Relaxed surfaces of GeCaN2 (I-42d)

Miller indices refer to the conventional cell with roughly a = 5.4 Å, c = 7.2 Å. A slab's termination, or an adsorbate's site, needn't be the most stable one. Unless it was free, the lattice is the bulk crystal's, which may come from another functional.

A (102) slab (14 Ca, 14 Ge and 28 N atoms), relaxed in r2SCAN:
56
Lattice="5.3954 0 0 0 12.987 0 0 0 24.5084" pbc="T T F"
Ca 2.545 10.791 7.475
N 1.285 12.673 7.601
N 0.946 9.324 7.806
N 1.83 2.593 7.964
Ca 2.593 7.689 8.017
Ge 2.421 0.894 8.076
Ge 2.567 4.192 8.13
N 1.534 5.641 8.127
N 4.135 4.062 8.968
Ge 0.03 5.382 9.227
Ge 5.394 8.595 9.178
Ca 0.034 11.631 9.19
N 3.713 0.401 9.281
Ca 5.385 2.08 9.282
N 4.486 6.949 9.365
N 3.911 9.77 9.365
N 1.322 8.295 10.514
N 0.946 4.644 10.704
Ge 2.674 9.548 10.745
Ge 2.755 12.758 10.798
Ca 2.752 3.107 10.907
Ca 2.679 6.357 10.86
N 1.785 11.186 10.921
N 1.474 1.106 11.071
N 4.098 12.53 12.056
Ge 0.079 4.025 12.239
Ca 5.377 7.281 12.163
Ge 0.079 0.771 12.269
N 4.564 2.398 12.254
N 3.608 8.891 12.254
Ca 5.377 10.501 12.346
N 4.098 5.252 12.452
N 1.474 3.69 13.438
Ca 2.752 1.688 13.601
N 1.785 6.596 13.587
Ca 2.679 11.426 13.648
Ge 2.755 5.024 13.711
N 0.946 0.151 13.804
Ge 2.674 8.234 13.763
N 1.322 9.488 13.994
N 3.911 8.012 15.144
N 4.486 10.833 15.143
Ca 5.385 2.716 15.226
N 3.713 4.394 15.227
Ca 0.034 6.151 15.319
Ge 5.394 9.187 15.331
Ge 0.03 12.401 15.281
N 4.135 0.733 15.54
Ge 2.567 0.603 16.379
Ge 2.421 3.902 16.433
N 1.534 12.141 16.381
N 1.83 2.202 16.544
Ca 2.593 10.094 16.491
N 0.946 8.458 16.702
N 1.285 5.109 16.907
Ca 2.545 6.992 17.033

A (301) slab (24 Ca, 24 Ge and 48 N atoms), relaxed in r2SCAN with the first 42 atoms held:
96
Lattice="5.3954 0 0 0 22.3406 0 0 0 25.5237" pbc="T T F"
Ca 0 9.216 10.798
Ca 2.698 20.386 10.798
N 1.349 2.65 11
N 4.479 4.507 11.017
N 1.349 6.365 11.033
N 4.047 13.82 11
N 1.782 15.678 11.017
N 4.047 17.535 11.033
Ca 2.698 10.969 11.235
Ca 0 22.139 11.235
Ge 2.698 1.552 11.671
Ge 0 12.722 11.671
N 3.614 8.013 11.889
N 0.916 19.184 11.889
Ge 0 3.305 12.107
Ge 2.698 14.475 12.107
Ca 2.698 5.058 12.544
Ca 0 16.228 12.544
N 1.349 9.662 12.746
N 4.047 20.832 12.746
N 1.782 0.349 12.762
N 4.047 2.207 12.778
N 4.479 11.52 12.762
N 1.349 13.377 12.778
Ca 0 6.811 12.98
Ca 2.698 17.981 12.98
Ge 2.698 8.564 13.416
Ge 0 19.735 13.416
N 0.916 3.856 13.634
N 3.614 15.026 13.634
Ge 0 10.317 13.853
Ge 2.698 21.488 13.853
Ca 0 0.9 14.289
Ca 2.698 12.071 14.289
N 4.047 5.504 14.491
N 1.782 7.362 14.507
N 4.047 9.22 14.523
N 1.349 16.675 14.491
N 4.479 18.532 14.507
N 1.349 20.39 14.523
Ca 2.698 2.653 14.725
Ca 0 13.824 14.725
N 5.159 2.322 5.267
N 5.188 2.318 6.361
N 3.753 21.953 7.414
Ca 0.34 7.234 7.756
Ca 2.515 19.67 7.853
Ge 2.936 9.551 8.104
N 0.637 4.933 8.406
Ge 5.03 21.288 8.445
Ge 2.605 0.707 8.512
N 3.273 15.856 8.462
Ge 0.091 11.507 8.614
Ca 0.103 2.566 9.009
N 1.303 21.602 9.05
Ca 2.684 13.791 9.181
Ca 0.01 15.93 9.16
N 1.38 18.082 9.25
Ca 2.711 4.574 9.272
N 4.043 6.832 9.275
N 1.745 8.679 9.259
N 4.026 10.519 9.264
N 4.386 19.848 9.324
Ge 2.7 16.847 9.871
Ge 5.387 5.662 9.964
N 0.918 12.107 10.135
N 3.597 0.817 10.162
Ge 2.69 7.503 10.37
Ge 0.006 18.664 10.369
Ge 5.387 4.366 15.153
Ge 2.704 15.546 15.155
N 0.9 11.052 15.362
N 3.616 22.103 15.389
Ge 2.689 6.207 15.56
Ge 0.003 17.363 15.653
N 1.345 5.037 16.249
N 1.688 14.362 16.2
N 1.329 1.35 16.259
N 4.442 3.19 16.265
Ca 0.013 7.295 16.252
N 4.078 16.127 16.274
Ca 5.382 20.419 16.343
Ca 2.708 18.279 16.364
Ca 2.801 9.303 16.514
N 4.001 12.608 16.473
Ge 2.789 0.362 16.909
Ge 5.303 11.162 17.011
N 3.334 6.936 17.118
Ge 2.332 12.921 17.079
N 0.575 18.354 17.062
Ge 0.238 2.318 17.42
Ca 5.213 14.539 17.671
Ca 3.038 4.635 17.768
N 1.055 12.257 18.11
N 2.491 9.551 19.163
N 2.461 9.547 20.257

A (110) slab (10 Ca, 10 Ge and 20 N atoms), relaxed in r2SCAN with the first 16 atoms held:
40
Lattice="5.2546 0 0 -0.2854 5.2468 0 0 0 32.8003" pbc="T T F"
N 4.713 1.757 13.233
Ge 0 0 13.539
Ca 2.485 2.623 13.539
N 1.498 4.801 13.845
N 4.126 4.801 15.14
Ge 2.627 0 15.446
Ca -0.143 2.623 15.446
N 2.086 1.757 15.753
N 1.943 4.38 17.048
Ca 0 0 17.354
Ge 2.485 2.623 17.354
N 4.268 2.178 17.66
N 1.641 2.178 18.955
Ca 2.627 0 19.262
Ge -0.143 2.623 19.262
N 4.57 4.38 19.568
N 4.198 5.17 7.477
Ca 4.954 2.427 7.6
Ge 2.865 0.155 8.101
N 1.916 1.722 8.19
N 2 4.386 9.492
Ca 0.129 0.042 9.686
Ge 2.467 2.619 9.742
N 4.27 2.189 9.979
N 1.639 2.167 11.343
Ge 5.106 2.625 11.612
Ca 2.683 0.021 11.672
N 4.583 4.384 11.926
N 4.726 1.761 20.875
Ca 2.54 2.645 21.128
Ge 5.249 0.002 21.188
N 1.496 4.79 21.457
N 4.127 4.812 22.822
Ca -0.014 2.666 23.114
Ge 2.324 5.242 23.058
N 2.143 1.763 23.308
N 1.773 4.346 24.61
Ge 2.722 2.779 24.699
Ca 4.812 5.05 25.2
N 4.341 2.547 25.324
